Relaxed structures from a DFT study of Ta in place of Nb at the 180° domain wall on (11-20) in R3c LiNbO3

They can include metastable forms and reference structures, such as a clean host or a free molecule. Learned potentials proposed many of the starting structures, and made any amorphous part.

The defect with the wall at one place (Li44Nb43O132Ta), relaxed in r2SCAN+rVV10:
220
Lattice="9.2254 2.9541 0 -9.2254 5.9081 0 4.6119 1.4767 28.1051" pbc="T T T"
O -1.578 2.259 0.293
O 3.05 4.893 0.336
O -6.191 5.211 0.293
O -1.565 7.846 0.334
O 3.142 2.043 0.622
O -1.471 4.997 0.622
Nb 4.095 3.531 1.248
Nb -0.523 6.49 1.246
Nb -2.816 3.511 1.301
Li 0.184 3.568 1.328
Li 7.054 3.574 1.294
Nb -7.428 6.466 1.303
Li -4.426 6.52 1.329
Li 2.44 6.527 1.296
O 5.463 4.984 1.96
O 0.849 7.937 1.958
O 5.449 2.271 2.207
O 0.836 5.226 2.207
O 0.872 1.929 2.266
O -3.741 4.883 2.266
O -1.428 3.393 2.823
O -6.041 6.347 2.823
O 3.173 3.752 2.921
O -1.44 6.705 2.92
O 7.781 3.508 3.159
O 3.168 6.462 3.161
Nb -0.531 2.037 3.828
Li 2.48 2.074 3.813
Nb -5.142 4.99 3.828
Li -2.133 5.027 3.814
Nb 1.769 4.992 3.837
Li 4.754 4.986 3.844
Nb -2.842 7.948 3.84
Li 0.141 7.938 3.842
O 0.869 3.492 4.505
O -3.744 6.447 4.505
O 0.869 0.776 4.739
O -3.743 3.732 4.74
O 5.507 3.396 4.829
O 0.895 6.35 4.829
O 3.201 4.873 5.384
O -1.412 7.828 5.383
O -1.439 2.253 5.474
O -6.051 5.208 5.475
O 3.174 2.016 5.708
O -1.438 4.97 5.708
Nb -2.838 3.515 6.391
Nb 4.074 3.515 6.378
Li 7.059 3.508 6.372
Li 0.173 3.553 6.401
Nb -7.45 6.468 6.387
Li -4.44 6.506 6.402
Nb -0.537 6.468 6.378
Li 2.447 6.461 6.372
O 5.471 4.986 7.054
O 0.859 7.941 7.054
O 5.477 2.276 7.292
O 0.865 5.231 7.292
O 0.875 1.918 7.389
O -3.738 4.872 7.39
O -1.437 3.408 7.946
O -6.05 6.363 7.947
O 3.139 3.749 8.007
O -1.474 6.704 8.005
O 7.764 3.508 8.254
O 3.153 6.463 8.254
Nb -0.511 2.033 8.911
Li 2.489 2.09 8.887
Nb -5.128 4.991 8.914
Li -2.124 5.046 8.885
Li 4.741 5.053 8.921
Li 0.128 8.006 8.92
Nb 6.395 2.059 8.97
Nb 1.783 5.012 8.97
O 0.83 3.523 9.591
O -3.781 6.476 9.59
O 5.348 3.417 9.878
O 9.948 3.739 9.919
O 0.737 6.372 9.878
O 5.336 6.692 9.92
O 3.066 4.858 10.507
O 7.667 5.176 10.548
O -1.547 7.81 10.507
O 3.053 8.133 10.549
O 2.956 2.117 10.839
O -1.654 5.069 10.837
Li 1.309 3.543 11.543
Li 8.273 3.537 11.511
Nb -2.6 3.573 11.459
Nb 4.308 3.598 11.516
Nb -7.216 6.532 11.466
Li -3.302 6.5 11.541
Li 3.66 6.492 11.509
Nb -0.305 6.551 11.513
O 5.251 5.086 12.172
O 0.637 8.04 12.171
O 0.651 1.888 12.428
O -3.958 4.845 12.421
O 5.229 2.23 12.475
O 0.616 5.184 12.476
O 2.917 3.721 13.036
O -1.696 6.673 13.036
O -1.691 3.361 13.14
O -6.305 6.315 13.142
O 7.547 3.61 13.38
O 2.935 6.566 13.378
Li 3.618 2.084 14.033
Li -0.999 5.04 14.032
Nb 2.021 5.077 14.042
Nb -2.591 8.027 14.043
Li 1.339 8.038 14.05
Nb 4.338 8.024 14.048
Li 5.958 5.086 14.057
Nb 8.942 5.076 14.055
O 0.612 3.628 14.716
O -4.002 6.582 14.715
O 5.228 3.392 14.943
O 0.616 6.348 14.944
O 5.209 6.679 15.049
O 9.822 3.726 15.056
O 7.516 5.197 15.617
O 2.906 8.145 15.617
O 2.913 4.858 15.686
O -1.7 7.814 15.686
O 2.914 2.145 15.938
O -1.695 5.103 15.933
Li 1.337 3.581 16.605
Nb 4.341 3.581 16.6
Li 8.24 3.581 16.6
Li -3.285 6.529 16.609
Nb -0.274 6.534 16.602
Li 3.648 6.528 16.593
Nb 6.64 6.546 16.609
Nb 2.028 9.487 16.594
O 5.217 5.098 17.266
O 0.602 8.056 17.268
O 9.839 4.867 17.518
O 5.224 7.814 17.514
O 5.217 2.244 17.584
O 0.607 5.199 17.587
O 2.91 3.724 18.164
O -1.699 6.677 18.161
O 7.527 6.343 18.256
O 2.917 9.289 18.255
O 7.523 3.626 18.504
O 2.92 6.584 18.502
Li 3.639 2.109 19.161
Li -0.978 5.059 19.16
Nb 2.031 5.053 19.164
Li 5.933 5.058 19.167
Nb 8.95 5.054 19.161
Nb -2.584 8.004 19.164
Li 1.3 8.011 19.163
Ta 4.311 8.012 19.162
O 0.609 3.627 19.822
O -4.004 6.584 19.815
O 5.212 3.387 20.066
O 0.604 6.341 20.063
O 9.83 3.719 20.156
O 5.218 6.678 20.163
O 7.526 5.197 20.733
O 2.918 8.155 20.725
O 2.917 4.87 20.805
O -1.693 7.822 20.806
O 2.907 2.148 21.053
O -1.699 5.102 21.053
Li 1.328 3.577 21.725
Nb 4.341 3.582 21.725
Li 8.25 3.581 21.714
Li -3.284 6.53 21.715
Nb -0.272 6.534 21.722
Li 3.647 6.535 21.718
Nb 6.642 6.538 21.709
Nb 2.032 9.495 21.724
O 5.224 5.099 22.388
O 0.617 8.052 22.384
O 9.834 4.855 22.631
O 5.222 7.816 22.635
O 5.215 2.234 22.703
O 0.603 5.19 22.702
O 2.903 3.725 23.267
O -1.706 6.679 23.268
O 7.537 6.344 23.369
O 2.926 9.302 23.372
O 7.532 3.625 23.602
O 2.921 6.582 23.604
Li 3.651 2.131 24.267
Li 5.926 5.038 24.287
Li -0.964 5.082 24.265
Nb 2.032 5.073 24.273
Nb 8.937 5.077 24.277
Nb -2.58 8.024 24.271
Li 1.311 7.99 24.288
Nb 4.334 8.025 24.281
O 0.632 3.609 24.939
O -3.98 6.563 24.943
O 5.231 3.359 25.178
O 0.618 6.312 25.178
O 9.838 3.721 25.282
O 5.227 6.672 25.283
O 7.538 5.182 25.841
O 2.925 8.137 25.842
O 2.966 4.843 25.896
O -1.648 7.797 25.896
O 12.172 5.085 26.146
O 7.56 8.038 26.146
Li 1.358 3.534 26.81
Li 8.232 3.546 26.777
Nb 11.228 3.598 26.802
Li -3.255 6.488 26.811
Li 3.622 6.499 26.779
Nb 6.62 6.553 26.81
Nb 4.323 3.573 26.859
Nb -0.292 6.528 26.86
O 5.27 5.066 27.481
O 0.656 8.021 27.481
O 5.365 2.218 27.769
O 9.988 4.854 27.811
O 0.752 5.173 27.769
O 5.376 7.806 27.81

The defect with the wall at one place (Li44Nb43O132Ta), relaxed in r2SCAN+rVV10:
220
Lattice="9.2254 2.9541 0 -9.2254 5.9081 0 4.6119 1.4767 28.1051" pbc="T T T"
O -1.569 2.261 0.291
O 3.056 4.897 0.334
O -6.181 5.217 0.293
O -1.557 7.851 0.333
O 3.151 2.049 0.621
O -1.461 5.003 0.622
Nb 4.098 3.542 1.247
Nb -0.515 6.498 1.244
Nb -2.807 3.518 1.303
Li 0.19 3.571 1.328
Li 7.062 3.581 1.294
Nb -7.423 6.472 1.296
Li -4.424 6.524 1.325
Li 2.448 6.535 1.293
O 5.473 4.984 1.956
O 0.86 7.941 1.957
O 5.456 2.273 2.206
O 0.843 5.228 2.207
O 0.882 1.933 2.261
O -3.73 4.887 2.262
O -1.417 3.393 2.821
O -6.032 6.352 2.819
O 3.188 3.757 2.925
O -1.424 6.711 2.925
O 7.788 3.506 3.164
O 3.174 6.46 3.161
Nb -0.517 2.036 3.828
Li 2.492 2.076 3.818
Nb -5.139 4.997 3.824
Li -2.116 5.033 3.815
Nb 1.774 5 3.833
Li 4.768 4.985 3.837
Li 0.158 7.941 3.838
Nb -2.839 7.951 3.833
O 0.886 3.492 4.501
O -3.728 6.443 4.5
O 0.884 0.773 4.734
O -3.732 3.723 4.731
O 5.514 3.391 4.836
O 0.899 6.346 4.836
O 3.203 4.881 5.401
O -1.411 7.834 5.402
O -1.416 2.26 5.472
O -6.029 5.209 5.467
O 3.195 2.018 5.718
O -1.424 4.972 5.72
Nb 1.776 0.579 6.397
Nb -2.838 3.53 6.381
Li 0.167 3.536 6.389
Nb 4.077 3.535 6.382
Li 7.088 3.539 6.38
Li -4.454 6.491 6.387
Nb -0.535 6.489 6.383
Li 2.477 6.493 6.389
O 5.51 4.97 7.05
O 0.892 7.922 7.051
O 5.502 2.249 7.299
O 0.886 5.202 7.298
O 0.892 1.92 7.372
O -3.726 4.869 7.377
O -1.412 3.396 7.947
O -6.025 6.344 7.94
O 3.204 3.727 8.039
O -1.412 6.682 8.04
O 7.81 3.49 8.283
O 3.197 6.439 8.288
Nb -0.531 2.062 8.945
Li 2.485 2.055 8.938
Nb 6.388 2.064 8.942
Ta -5.118 5.01 8.943
Li -2.107 5.012 8.942
Nb 1.776 5.02 8.942
Li 4.777 5.008 8.944
Li 0.174 7.966 8.947
O 0.893 3.49 9.603
O -3.73 6.441 9.6
O 10.116 3.729 9.848
O 5.499 6.69 9.848
O 5.507 3.393 9.941
O 0.891 6.348 9.941
O 3.199 4.872 10.52
O -1.416 7.824 10.517
O 7.803 5.204 10.586
O 3.191 8.165 10.587
O 3.2 2.018 10.837
O -1.412 4.969 10.835
Li 0.176 3.537 11.505
Nb 4.074 3.534 11.504
Li 7.082 3.533 11.499
Nb 11.001 3.526 11.498
Li -4.455 6.494 11.512
Nb -0.536 6.488 11.504
Li 2.475 6.496 11.495
Nb 6.388 6.489 11.511
O 5.499 4.973 12.168
O 0.883 7.923 12.17
O 5.504 2.259 12.418
O 0.889 5.212 12.418
O 0.899 1.921 12.487
O -3.716 4.88 12.486
O -1.408 3.39 13.047
O -6.018 6.345 13.053
O 3.186 3.724 13.161
O -1.428 6.677 13.16
O 7.803 3.489 13.387
O 3.191 6.444 13.388
Li 2.46 2.029 14.047
Li -2.152 4.984 14.053
Nb 1.781 4.996 14.063
Li 4.799 5.034 14.074
Nb 8.697 4.995 14.051
Nb -2.832 7.949 14.063
Li 0.187 7.986 14.073
Nb 4.078 7.952 14.057
O 0.866 3.508 14.725
O -3.747 6.461 14.727
O 10.105 3.757 14.964
O 5.494 6.713 14.961
O 5.498 3.397 15.068
O 0.886 6.352 15.069
O 3.187 4.889 15.628
O -1.426 7.843 15.627
O 7.762 5.229 15.676
O 3.146 8.181 15.682
O 3.164 2.032 15.931
O -1.447 4.987 15.932
Nb 4.107 3.518 16.589
Nb 11.015 3.543 16.645
Li 0.14 3.582 16.593
Li 7.106 3.572 16.561
Li -4.471 6.535 16.596
Nb -0.505 6.473 16.59
Li 2.491 6.524 16.563
Nb 6.405 6.495 16.642
O 5.457 5.003 17.265
O 0.843 7.959 17.268
O 5.348 2.263 17.596
O 9.973 4.898 17.554
O 0.736 5.218 17.596
O 5.361 7.851 17.553
O 3.065 3.702 18.226
O 7.692 6.336 18.182
O -1.548 6.656 18.226
O 3.079 9.291 18.183
O 7.585 3.597 18.512
O 2.971 6.551 18.513
Nb 2.022 5.06 19.136
Nb -2.592 8.015 19.136
Li 3.675 2.067 19.184
Li -0.938 5.022 19.184
Li 5.928 5.028 19.218
Nb 8.929 5.084 19.192
Li 1.316 7.981 19.22
Nb 4.318 8.037 19.19
O 0.651 3.611 19.849
O -3.961 6.564 19.849
O 5.278 3.37 20.098
O 0.665 6.324 20.098
O 9.854 3.712 20.155
O 5.241 6.665 20.156
O 7.542 5.203 20.713
O 2.929 8.157 20.713
O 2.94 4.844 20.811
O -1.673 7.798 20.811
O 2.946 2.134 21.049
O -1.667 5.088 21.05
Li 1.36 3.612 21.733
Nb 4.344 3.604 21.728
Li 8.246 3.568 21.703
Nb 11.257 3.606 21.716
Li 3.633 6.522 21.703
Li -3.254 6.566 21.733
Nb -0.27 6.559 21.727
Nb 6.643 6.56 21.717
O 5.245 5.104 22.396
O 0.632 8.058 22.395
O 9.856 4.865 22.628
O 5.244 7.819 22.629
O 5.218 2.245 22.719
O 0.605 5.199 22.72
O 2.911 3.722 23.274
O -1.701 6.677 23.274
O 7.551 6.342 23.364
O 2.938 9.297 23.364
O 7.55 3.626 23.598
O 2.937 6.58 23.597
Li 3.667 2.135 24.261
Li 5.939 5.044 24.29
Li -0.948 5.089 24.261
Nb 2.036 5.08 24.266
Nb 8.95 5.082 24.277
Nb -2.575 8.035 24.268
Li 1.327 7.999 24.291
Nb 4.337 8.036 24.278
O 0.64 3.609 24.945
O -3.974 6.565 24.943
O 5.247 3.366 25.182
O 0.634 6.32 25.182
O 9.848 3.724 25.279
O 5.236 6.679 25.28
O 7.548 5.188 25.836
O 2.935 8.142 25.836
O 2.971 4.846 25.895
O -1.641 7.8 25.896
O 12.184 5.088 26.143
O 7.571 8.042 26.144
Li 1.369 3.544 26.81
Li 8.236 3.55 26.776
Nb 11.235 3.607 26.801
Li -3.243 6.497 26.808
Li 3.62 6.505 26.774
Nb 6.624 6.559 26.802
Nb 4.327 3.584 26.858
Nb -0.283 6.535 26.859
O 5.279 5.074 27.48
O 0.666 8.027 27.48
O 5.372 2.225 27.767
O 9.998 4.857 27.809
O 0.761 5.179 27.77
O 5.386 7.813 27.81

The defect with the wall at one place (Li44Nb43O132Ta), relaxed in r2SCAN+rVV10:
220
Lattice="9.2254 2.9541 0 -9.2254 5.9081 0 4.6119 1.4767 28.1051" pbc="T T T"
O -1.581 2.259 0.295
O 3.044 4.892 0.336
O -6.194 5.212 0.294
O -1.569 7.846 0.336
O 3.14 2.043 0.624
O -1.473 4.997 0.625
Nb 4.091 3.535 1.246
Nb -0.523 6.491 1.246
Nb -2.817 3.512 1.303
Li 0.185 3.569 1.329
Li 7.049 3.574 1.295
Nb -7.43 6.466 1.302
Li -4.426 6.522 1.33
Li 2.437 6.527 1.296
O 5.46 4.984 1.961
O 0.847 7.938 1.96
O 5.448 2.273 2.209
O 0.834 5.227 2.209
O 0.87 1.929 2.268
O -3.742 4.883 2.268
O -1.429 3.392 2.826
O -6.043 6.348 2.824
O 3.172 3.752 2.922
O -1.44 6.706 2.922
O 7.78 3.507 3.161
O 3.166 6.462 3.162
Nb -0.53 2.035 3.827
Li 2.48 2.074 3.815
Nb -5.146 4.991 3.828
Li -2.134 5.028 3.813
Nb 1.769 4.991 3.838
Li 4.752 4.983 3.842
Nb -2.843 7.945 3.839
Li 0.141 7.938 3.844
O 0.869 3.492 4.507
O -3.744 6.446 4.506
O 0.868 0.777 4.742
O -3.745 3.729 4.739
O 5.507 3.396 4.831
O 0.895 6.35 4.832
O 3.201 4.872 5.385
O -1.411 7.826 5.385
O -1.437 2.253 5.477
O -6.05 5.208 5.476
O 3.175 2.015 5.71
O -1.438 4.968 5.709
Nb -2.837 3.512 6.384
Li 0.174 3.549 6.404
Nb 4.076 3.515 6.378
Li 7.062 3.506 6.375
Nb -7.453 6.47 6.393
Li -4.442 6.505 6.401
Nb -0.536 6.468 6.378
Li 2.446 6.462 6.371
O 5.474 4.985 7.055
O 0.859 7.939 7.056
O 5.481 2.275 7.293
O 0.865 5.228 7.295
O 0.876 1.916 7.395
O -3.735 4.871 7.389
O -1.436 3.409 7.95
O -6.047 6.36 7.949
O 3.142 3.748 8.008
O -1.471 6.703 8.008
O 7.769 3.509 8.259
O 3.154 6.46 8.254
Nb -0.522 2.042 8.923
Li 2.484 2.088 8.885
Nb -5.12 4.985 8.909
Li -2.123 5.044 8.888
Li 4.747 5.051 8.921
Li 0.129 8.006 8.918
Nb 6.398 2.056 8.969
Nb 1.786 5.009 8.97
O 0.834 3.519 9.594
O -3.778 6.476 9.593
O 5.355 3.418 9.878
O 9.957 3.735 9.923
O 0.742 6.37 9.878
O 5.341 6.691 9.919
O 3.07 4.855 10.508
O -1.541 7.809 10.509
O 3.06 8.128 10.55
O 7.668 5.178 10.554
O 2.963 2.114 10.84
O -1.648 5.07 10.839
Nb -7.214 6.526 11.45
Li 1.315 3.545 11.544
Li 8.264 3.536 11.516
Nb -2.606 3.588 11.474
Nb 4.316 3.597 11.513
Li -3.309 6.494 11.547
Li 3.667 6.488 11.506
Nb -0.301 6.553 11.513
O 5.255 5.083 12.173
O 0.645 8.038 12.174
O 0.662 1.885 12.427
O -3.952 4.838 12.427
O 5.235 2.23 12.473
O 0.624 5.186 12.477
O 2.922 3.721 13.038
O -1.687 6.676 13.039
O -1.683 3.359 13.143
O -6.291 6.306 13.141
O 7.55 3.609 13.386
O 2.95 6.564 13.387
Li 3.626 2.085 14.033
Li -0.993 5.037 14.032
Nb 2.021 5.067 14.045
Nb 8.949 5.066 14.048
Nb -2.593 8.019 14.048
Li 5.955 5.085 14.057
Li 1.32 8.039 14.052
Ta 4.307 8.026 14.053
O 0.616 3.626 14.713
O -3.996 6.584 14.71
O 5.23 3.394 14.948
O 0.622 6.348 14.947
O 9.827 3.722 15.054
O 5.216 6.682 15.061
O 7.527 5.19 15.62
O 2.921 8.147 15.614
O 2.912 4.856 15.687
O -1.696 7.814 15.691
O 2.918 2.144 15.937
O -1.688 5.101 15.935
Li 1.333 3.582 16.606
Nb 4.343 3.581 16.604
Li 8.251 3.576 16.598
Li -3.282 6.535 16.598
Nb -0.27 6.535 16.603
Li 3.651 6.526 16.601
Nb 6.643 6.537 16.588
Nb 2.031 9.494 16.605
O 5.215 5.101 17.27
O 0.609 8.055 17.268
O 9.841 4.867 17.514
O 5.227 7.826 17.519
O 5.217 2.241 17.589
O 0.606 5.197 17.588
O 2.909 3.722 18.164
O -1.7 6.676 18.164
O 7.52 6.339 18.253
O 2.911 9.298 18.256
O 7.527 3.626 18.496
O 2.914 6.583 18.497
Li 3.633 2.106 19.16
Li -0.985 5.055 19.155
Nb 2.035 5.061 19.16
Li 5.94 5.061 19.16
Nb 8.949 5.064 19.159
Nb -2.578 8.013 19.159
Li 1.324 8.014 19.164
Nb 4.343 8.014 19.162
O 0.606 3.629 19.822
O -4.006 6.583 19.825
O 5.216 3.389 20.064
O 0.604 6.343 20.064
O 9.827 3.726 20.156
O 5.216 6.676 20.158
O 7.523 5.198 20.732
O 2.909 8.153 20.732
O 2.918 4.87 20.805
O -1.695 7.823 20.805
O 2.909 2.149 21.052
O -1.704 5.101 21.053
Li 1.333 3.577 21.723
Nb 4.34 3.581 21.72
Li 8.254 3.582 21.713
Li -3.28 6.531 21.724
Nb -0.274 6.535 21.72
Li 3.64 6.537 21.715
Nb 6.646 6.535 21.719
Nb 2.033 9.49 21.717
O 5.225 5.099 22.385
O 0.611 8.054 22.383
O 9.831 4.858 22.634
O 5.219 7.813 22.633
O 5.214 2.236 22.702
O 0.601 5.19 22.702
O 2.904 3.726 23.267
O -1.709 6.679 23.267
O 7.536 6.347 23.375
O 2.923 9.302 23.373
O 7.53 3.627 23.604
O 2.917 6.582 23.604
Li 3.649 2.131 24.266
Li 5.921 5.037 24.288
Li -0.964 5.087 24.267
Nb 2.03 5.072 24.27
Nb 8.94 5.076 24.278
Nb -2.583 8.026 24.27
Li 1.309 7.991 24.286
Nb 4.328 8.03 24.278
O 0.63 3.609 24.942
O -3.983 6.564 24.942
O 5.228 3.359 25.179
O 0.615 6.313 25.179
O 9.835 3.719 25.284
O 5.223 6.674 25.283
O 7.534 5.182 25.843
O 2.923 8.136 25.843
O 2.962 4.842 25.896
O -1.651 7.796 25.896
O 12.17 5.084 26.148
O 7.557 8.039 26.147
Li 1.356 3.536 26.81
Li 8.227 3.545 26.778
Nb 11.226 3.597 26.803
Li -3.256 6.489 26.81
Li 3.615 6.498 26.778
Nb 6.614 6.552 26.805
Nb 4.319 3.573 26.859
Nb -0.294 6.527 26.86
O 5.266 5.068 27.482
O 0.653 8.022 27.482
O 5.363 2.22 27.77
O 9.986 4.855 27.812
O 0.751 5.175 27.771
O 5.373 7.808 27.811

The defect with the wall at one place (Li44Nb43O132Ta), relaxed in r2SCAN+rVV10:
220
Lattice="9.2254 2.9541 0 -9.2254 5.9081 0 4.6119 1.4767 28.1051" pbc="T T T"
O -1.579 2.259 0.292
O 3.041 4.895 0.338
O -6.192 5.212 0.291
O -1.572 7.849 0.339
O 3.14 2.046 0.624
O -1.472 5 0.625
Nb 4.087 3.541 1.243
Nb -0.526 6.496 1.243
Nb -2.817 3.514 1.305
Li 0.176 3.568 1.328
Li 7.048 3.578 1.295
Nb -7.43 6.468 1.305
Li -4.435 6.522 1.328
Li 2.435 6.532 1.295
O 5.463 4.982 1.959
O 0.85 7.936 1.958
O 5.442 2.27 2.213
O 0.829 5.224 2.212
O 0.872 1.93 2.26
O -3.74 4.884 2.261
O -1.427 3.391 2.821
O -6.04 6.345 2.82
O 3.177 3.756 2.929
O -1.436 6.709 2.929
O 7.776 3.501 3.164
O 3.163 6.456 3.164
Nb -0.531 2.032 3.83
Li 2.487 2.074 3.817
Nb -5.144 4.987 3.829
Li -2.125 5.027 3.817
Nb 1.764 4.99 3.833
Li 4.761 4.979 3.839
Nb -2.848 7.945 3.833
Li 0.148 7.933 3.84
O 0.874 3.486 4.503
O -3.739 6.44 4.504
O 0.873 0.766 4.73
O -3.74 3.72 4.729
O 5.504 3.386 4.843
O 0.891 6.34 4.844
O 3.193 4.875 5.406
O -1.42 7.829 5.407
O -1.43 2.251 5.467
O -6.043 5.206 5.467
O 3.185 2.016 5.717
O -1.427 4.97 5.718
Nb 1.764 0.576 6.391
Nb -2.849 3.53 6.39
Li 0.149 3.533 6.396
Nb 4.071 3.53 6.382
Li 7.068 3.534 6.378
Li -4.464 6.487 6.396
Nb -0.541 6.483 6.383
Li 2.455 6.488 6.378
O 5.492 4.97 7.056
O 0.879 7.924 7.056
O 5.489 2.251 7.307
O 0.876 5.205 7.309
O 0.887 1.921 7.369
O -3.726 4.875 7.368
O -1.416 3.387 7.932
O -6.028 6.34 7.931
O 3.18 3.72 8.044
O -1.432 6.675 8.045
O 7.794 3.487 8.27
O 3.181 6.44 8.27
Nb -0.545 2.039 8.942
Li 2.455 2.025 8.932
Nb -5.154 4.99 8.941
Li -2.159 4.979 8.935
Nb 1.777 4.984 8.946
Nb -2.836 7.941 8.944
Li 4.794 5.028 8.957
Li 0.181 7.981 8.954
O 0.858 3.501 9.612
O -3.755 6.457 9.61
O 10.098 3.752 9.845
O 5.486 6.71 9.846
O 5.492 3.393 9.951
O 0.88 6.346 9.953
O 3.18 4.884 10.513
O -1.433 7.839 10.513
O 7.749 5.222 10.563
O 3.137 8.176 10.563
O 3.156 2.026 10.815
O -1.456 4.982 10.817
Li 2.483 6.518 11.449
Nb 4.107 3.512 11.466
Nb 11.006 3.541 11.525
Li 0.127 3.575 11.481
Li 7.097 3.566 11.455
Li -4.48 6.529 11.48
Nb -0.507 6.469 11.465
Nb 6.39 6.498 11.534
O 0.837 7.953 12.15
O 5.448 4.999 12.15
O 0.737 1.936 12.435
O -3.881 4.888 12.442
O 5.344 2.261 12.476
O 0.735 5.216 12.479
O -1.541 3.377 13.062
O 3.063 3.698 13.11
O -6.153 6.331 13.066
O -1.547 6.651 13.11
O 7.572 3.589 13.406
O 2.969 6.548 13.404
Nb 2.01 5.037 14.02
Nb -2.605 7.987 14.023
Li 3.673 2.063 14.07
Li -0.947 5.011 14.069
Li 5.918 5.018 14.104
Nb 8.912 5.065 14.074
Li 1.28 7.972 14.1
Ta 4.28 8.02 14.076
O 0.641 3.606 14.723
O -3.97 6.563 14.724
O 5.268 3.366 14.985
O 9.847 3.705 15.035
O 0.658 6.319 14.984
O 5.237 6.66 15.043
O 7.537 5.196 15.598
O 2.928 8.152 15.595
O 2.922 4.836 15.7
O -1.687 7.792 15.703
O 2.936 2.132 15.938
O -1.671 5.086 15.937
Li 1.342 3.612 16.612
Nb 4.338 3.597 16.609
Li 8.225 3.558 16.592
Nb 11.246 3.604 16.607
Li 3.621 6.508 16.598
Li -3.274 6.565 16.604
Nb -0.276 6.551 16.608
Nb 6.632 6.555 16.593
O 5.224 5.105 17.278
O 0.617 8.06 17.275
O 9.848 4.87 17.506
O 5.235 7.827 17.51
O 5.208 2.247 17.611
O 0.596 5.202 17.611
O 2.905 3.717 18.175
O 7.526 6.332 18.244
O -1.705 6.67 18.175
O 2.915 9.291 18.247
O 7.533 3.624 18.495
O 2.92 6.581 18.495
Li 3.641 2.106 19.155
Li -0.974 5.056 19.151
Nb 2.031 5.063 19.158
Li 5.946 5.06 19.162
Nb 8.951 5.063 19.16
Nb -2.582 8.015 19.157
Li 1.331 8.013 19.165
Nb 4.343 8.014 19.162
O 0.604 3.625 19.827
O -4.008 6.578 19.829
O 5.221 3.394 20.071
O 0.608 6.347 20.071
O 9.831 3.726 20.152
O 5.22 6.676 20.154
O 7.526 5.2 20.728
O 2.912 8.154 20.727
O 2.914 4.87 20.809
O -1.699 7.824 20.809
O 2.911 2.147 21.052
O -1.702 5.1 21.052
Li 1.335 3.583 21.726
Nb 4.337 3.586 21.721
Li 8.25 3.58 21.714
Li -3.278 6.537 21.727
Nb -0.276 6.54 21.721
Li 3.636 6.535 21.716
Nb 6.648 6.537 21.719
Nb 2.034 9.492 21.717
O 5.225 5.104 22.385
O 0.611 8.058 22.384
O 9.833 4.86 22.633
O 5.221 7.814 22.632
O 5.211 2.24 22.705
O 0.599 5.194 22.705
O 2.901 3.727 23.268
O -1.712 6.681 23.268
O 7.539 6.348 23.374
O 2.926 9.302 23.373
O 7.531 3.63 23.604
O 2.918 6.585 23.605
Li 3.651 2.136 24.266
Li 5.92 5.036 24.287
Li -0.962 5.091 24.267
Nb 2.03 5.076 24.272
Nb 8.942 5.077 24.277
Nb -2.583 8.03 24.272
Li 1.307 7.99 24.286
Nb 4.329 8.032 24.276
O 0.631 3.609 24.943
O -3.982 6.564 24.943
O 5.228 3.36 25.179
O 0.616 6.314 25.179
O 9.837 3.72 25.284
O 5.224 6.675 25.283
O 7.537 5.184 25.844
O 2.925 8.138 25.845
O 2.963 4.844 25.896
O -1.649 7.798 25.896
O 12.169 5.085 26.149
O 7.557 8.039 26.147
Li 1.36 3.537 26.812
Li 8.228 3.545 26.779
Nb 11.225 3.598 26.801
Li -3.253 6.491 26.811
Li 3.616 6.498 26.779
Nb 6.613 6.553 26.802
Nb 4.321 3.573 26.862
Nb -0.292 6.527 26.863
O 5.267 5.069 27.482
O 0.654 8.023 27.482
O 5.365 2.219 27.769
O 9.985 4.856 27.815
O 0.752 5.173 27.769
O 5.372 7.809 27.814
